Relaxed structures: Fd-3m YIr2(110) on Fm-3m Pt(110)

1 cell of YIr2(110) on 4 of Pt(110), with [1-10] along [1-10]; the film is strained by +4.8% and +4.8% in the plane and −3.9% along its normal. The learned potential PET-MAD placed the film on the substrate, for up to three pairs of terminations. DFT then relaxed up to 6 Å on each side of the interface, with the rest of the substrate held and the rest of the film rigid, and the same atoms of each slab alone.

The interface (20 Ir, 36 Pt and 10 Y atoms), relaxed in r2SCAN+rVV10:
66
Lattice="5.5655 0 0 0 7.8708 0 0 0 38.4" pbc="T T F"
Pt 0.011 0.002 7.394
Pt 2.793 0.002 7.394
Pt 0.011 3.937 7.394
Pt 2.793 3.937 7.394
Pt 1.399 1.969 8.572
Pt 4.181 1.969 8.572
Pt 1.399 5.904 8.572
Pt 4.181 5.904 8.572
Pt 0.004 0.002 10.072
Pt 2.787 0.002 10.072
Pt 0.004 3.937 10.072
Pt 2.787 3.937 10.072
Pt 1.393 1.968 11.457
Pt 4.176 1.968 11.457
Pt 1.393 5.904 11.457
Pt 4.176 5.904 11.457
Pt 0 0 12.821
Pt 2.783 0 12.821
Pt 0 3.935 12.821
Pt 2.783 3.935 12.821
Pt 1.392 1.958 14.223
Pt 4.175 1.96 14.216
Pt 1.392 5.91 14.216
Pt 4.174 5.911 14.222
Pt 0.001 3.934 15.588
Pt 2.783 3.934 15.588
Pt 0.001 7.869 15.615
Pt 2.783 7.869 15.615
Pt 1.392 1.95 17.007
Pt 4.175 1.956 17.009
Pt 1.392 5.911 17.011
Pt 4.175 5.917 17.006
Pt 0.001 3.933 18.353
Pt 2.784 3.933 18.353
Pt 0.001 7.869 18.463
Pt 2.783 7.87 18.463
Ir 1.392 2.05 19.684
Ir 4.175 5.816 19.682
Y 4.175 1.174 20.674
Y 1.392 6.676 20.665
Ir 2.784 3.93 21.035
Ir 5.564 3.93 21.034
Ir 1.394 1.816 22.168
Ir 4.172 6.052 22.164
Ir 0.006 7.86 23.425
Ir 2.774 7.858 23.424
Y 4.172 2.971 23.45
Y 1.389 4.883 23.451
Ir 1.388 1.961 24.741
Ir 4.176 5.903 24.74
Y 4.171 0.947 26.018
Ir 2.785 3.933 26.016
Ir 5.557 3.925 26.017
Y 1.39 6.91 26.017
Ir 1.395 1.93 27.358
Ir 4.174 5.931 27.358
Y 4.178 3.015 28.462
Y 1.395 4.846 28.46
Ir 0.002 7.865 28.588
Ir 2.783 7.865 28.59
Ir 1.395 1.895 29.984
Ir 4.176 5.969 29.984
Ir 0.005 3.934 30.811
Ir 2.79 3.928 30.811
Y 4.182 1.113 30.974
Y 1.4 6.756 30.974

The strained slab of Fd-3m YIr2(110) alone (20 Ir and 10 Y atoms), relaxed in r2SCAN+rVV10:
30
Lattice="5.5655 0 0 0 7.8708 0 0 0 25.6" pbc="T T F"
Ir 1.333 2.046 7.194
Ir 4.351 6.071 7.269
Y 4.235 1.064 8.127
Y 1.393 6.815 8.13
Ir 5.551 3.944 8.441
Ir 2.783 3.906 8.483
Ir 1.473 1.878 9.648
Ir 4.005 5.928 9.697
Ir 2.792 0.025 10.871
Ir 5.536 0.03 10.913
Y 4.159 2.96 10.883
Y 1.353 4.872 10.878
Ir 1.383 1.954 12.203
Ir 4.172 5.896 12.201
Y 4.167 0.94 13.479
Ir 2.781 3.926 13.477
Ir 5.553 3.918 13.477
Y 1.385 6.903 13.478
Ir 1.39 1.923 14.819
Ir 4.17 5.924 14.819
Y 4.174 3.008 15.923
Y 1.39 4.839 15.921
Ir 5.564 7.858 16.049
Ir 2.779 7.858 16.051
Ir 1.391 1.887 17.445
Ir 4.172 5.962 17.445
Ir 0.001 3.927 18.272
Ir 2.786 3.92 18.272
Y 4.178 1.106 18.435
Y 1.395 6.748 18.435

The interface (20 Ir, 36 Pt and 10 Y atoms), relaxed in r2SCAN+rVV10:
66
Lattice="5.5655 0 0 0 7.8708 0 0 0 38.4" pbc="T T F"
Pt 0.011 0.002 6.822
Pt 2.793 0.002 6.822
Pt 0.011 3.937 6.822
Pt 2.793 3.937 6.822
Pt 1.399 1.969 8.001
Pt 4.181 1.969 8.001
Pt 1.399 5.904 8.001
Pt 4.181 5.904 8.001
Pt 0.004 0.002 9.5
Pt 2.787 0.002 9.5
Pt 0.004 3.937 9.5
Pt 2.787 3.937 9.5
Pt 1.393 1.968 10.885
Pt 4.176 1.968 10.885
Pt 1.393 5.904 10.885
Pt 4.176 5.904 10.885
Pt 0 0 12.25
Pt 2.783 0 12.25
Pt 0 3.935 12.25
Pt 2.783 3.935 12.25
Pt 1.39 5.911 13.631
Pt 4.173 5.906 13.646
Pt 1.39 1.969 13.651
Pt 4.173 1.973 13.66
Pt 2.785 0.038 15.041
Pt 5.557 0.038 15.041
Pt 2.783 3.909 15.03
Pt 5.56 3.909 15.03
Pt 1.387 5.905 16.347
Pt 4.17 5.9 16.401
Pt 1.387 1.977 16.511
Pt 4.17 1.977 16.562
Pt 2.802 0.022 17.816
Pt 5.537 0.025 17.815
Pt 2.774 3.952 17.831
Pt 5.563 3.95 17.831
Ir 1.382 5.961 18.965
Y 1.381 2.152 19.626
Y 4.167 4.614 20.174
Ir 2.877 7.469 20.428
Ir 5.449 7.469 20.427
Ir 4.157 1.629 21.507
Ir 1.384 5.545 21.526
Y 1.374 0.646 22.724
Ir 0.022 3.572 22.719
Ir 2.738 3.573 22.717
Y 4.156 6.516 22.861
Ir 4.162 1.621 24.038
Ir 1.362 5.562 24.043
Y 1.377 2.633 25.305
Y 4.159 4.541 25.305
Ir 2.773 7.527 25.303
Ir 5.545 7.52 25.304
Ir 4.158 1.628 26.645
Ir 1.397 5.56 26.583
Y 1.377 0.627 27.813
Y 4.16 6.591 27.81
Ir 2.822 3.611 27.896
Ir 5.508 3.61 27.891
Ir 1.36 5.451 29.122
Ir 4.167 1.66 29.314
Ir 0.026 7.54 30.196
Ir 2.753 7.54 30.193
Y 1.387 2.635 30.373
Y 4.163 4.89 30.576
Ir 1.428 5.619 31.579

The strained slab of Fd-3m YIr2(110) alone (20 Ir and 10 Y atoms), relaxed in r2SCAN+rVV10:
30
Lattice="5.5655 0 0 0 7.8708 0 0 0 25.6" pbc="T T F"
Ir 1.543 5.423 6.612
Y 4.17 4.877 7.527
Y 1.437 2.697 7.728
Ir 2.746 7.522 7.918
Ir 5.562 7.558 7.894
Ir 4.162 1.657 8.87
Ir 1.247 5.579 9.066
Ir 2.776 3.605 10.219
Ir 5.511 3.613 10.198
Y 1.352 0.64 10.259
Y 4.138 6.61 10.273
Ir 4.132 1.64 11.483
Ir 1.467 5.556 11.535
Y 1.366 2.654 12.782
Y 4.148 4.561 12.782
Ir 2.761 7.548 12.78
Ir 5.534 7.54 12.781
Ir 4.147 1.648 14.122
Ir 1.385 5.58 14.06
Y 1.365 0.648 15.29
Y 4.149 6.611 15.287
Ir 2.81 3.631 15.373
Ir 5.497 3.63 15.368
Ir 1.348 5.471 16.599
Ir 4.156 1.68 16.791
Ir 0.015 7.561 17.673
Ir 2.742 7.56 17.67
Y 1.376 2.655 17.851
Y 4.152 4.91 18.053
Ir 1.417 5.64 19.056

The interface (20 Ir, 36 Pt and 10 Y atoms), relaxed in r2SCAN+rVV10:
66
Lattice="5.5655 0 0 0 7.8708 0 0 0 38.4" pbc="T T F"
Pt 0.011 0.002 7.215
Pt 2.793 0.002 7.215
Pt 0.011 3.937 7.215
Pt 2.793 3.937 7.215
Pt 1.399 1.969 8.393
Pt 4.181 1.969 8.393
Pt 1.399 5.904 8.393
Pt 4.181 5.904 8.393
Pt 0.004 0.002 9.893
Pt 2.787 0.002 9.893
Pt 0.004 3.937 9.893
Pt 2.787 3.937 9.893
Pt 1.393 1.968 11.277
Pt 4.176 1.968 11.277
Pt 1.393 5.904 11.277
Pt 4.176 5.904 11.277
Pt 0 0 12.642
Pt 2.783 0 12.642
Pt 0 3.935 12.642
Pt 2.783 3.935 12.642
Pt 1.392 1.968 14.036
Pt 4.175 1.966 14.036
Pt 1.389 5.903 14.034
Pt 4.172 5.903 14.034
Pt 2.79 3.986 15.414
Pt 5.556 3.969 15.435
Pt 0.008 7.818 15.416
Pt 2.774 7.836 15.435
Pt 4.197 1.927 16.739
Pt 1.414 2.003 16.738
Pt 1.381 5.881 16.905
Pt 4.164 5.924 16.905
Pt 0.056 0.052 18.246
Pt 2.838 3.882 18.236
Pt 2.737 0.045 18.259
Pt 5.52 3.885 18.257
Ir 4.114 1.921 19.61
Ir 1.34 2.015 19.609
Y 1.648 5.599 19.806
Y 4.429 6.197 19.804
Ir 2.587 0.186 21.045
Ir 5.369 3.741 21.046
Y 5.328 0.919 22.116
Y 2.546 3.005 22.123
Ir 3.677 5.819 22.418
Ir 0.894 5.981 22.417
Ir 2.442 0.059 23.557
Ir 5.233 3.873 23.557
Ir 1.023 1.958 24.854
Ir 3.817 1.965 24.854
Y 2.421 4.942 24.855
Y 5.203 6.85 24.856
Ir 2.425 0 26.131
Ir 5.202 3.929 26.132
Y 5.203 1.002 27.458
Y 2.422 2.915 27.459
Ir 1.041 5.898 27.467
Ir 3.808 5.893 27.469
Ir 5.211 4.027 28.713
Ir 2.415 7.782 28.712
Ir 1.033 1.96 29.919
Ir 3.831 1.963 29.916
Y 2.428 4.803 30.214
Y 5.21 6.987 30.209
Ir 5.222 3.97 31.154
Ir 2.448 7.841 31.155

The strained slab of Fd-3m YIr2(110) alone (20 Ir and 10 Y atoms), relaxed in r2SCAN+rVV10:
30
Lattice="5.5655 0 0 0 7.8708 0 0 0 25.6" pbc="T T F"
Y 2.408 4.781 7.203
Y 5.192 7.017 7.201
Ir 1.016 1.964 7.325
Ir 3.799 1.964 7.324
Ir 5.19 3.984 8.214
Ir 2.408 7.814 8.213
Ir 1.017 5.899 9.565
Ir 3.799 5.899 9.566
Y 5.187 1.069 9.674
Y 2.405 2.853 9.675
Ir 5.192 3.943 10.804
Ir 2.406 7.856 10.803
Ir 1.008 1.958 12.128
Ir 3.801 1.965 12.127
Y 2.406 4.942 12.128
Y 5.188 6.85 12.129
Ir 2.41 0 13.404
Ir 5.187 3.929 13.405
Y 5.188 1.002 14.731
Y 2.407 2.915 14.732
Ir 1.026 5.898 14.741
Ir 3.793 5.893 14.742
Ir 5.196 4.027 15.986
Ir 2.399 7.782 15.986
Ir 1.018 1.96 17.193
Ir 3.816 1.963 17.189
Y 2.413 4.803 17.487
Y 5.195 6.987 17.483
Ir 5.207 3.97 18.427
Ir 2.433 7.841 18.428
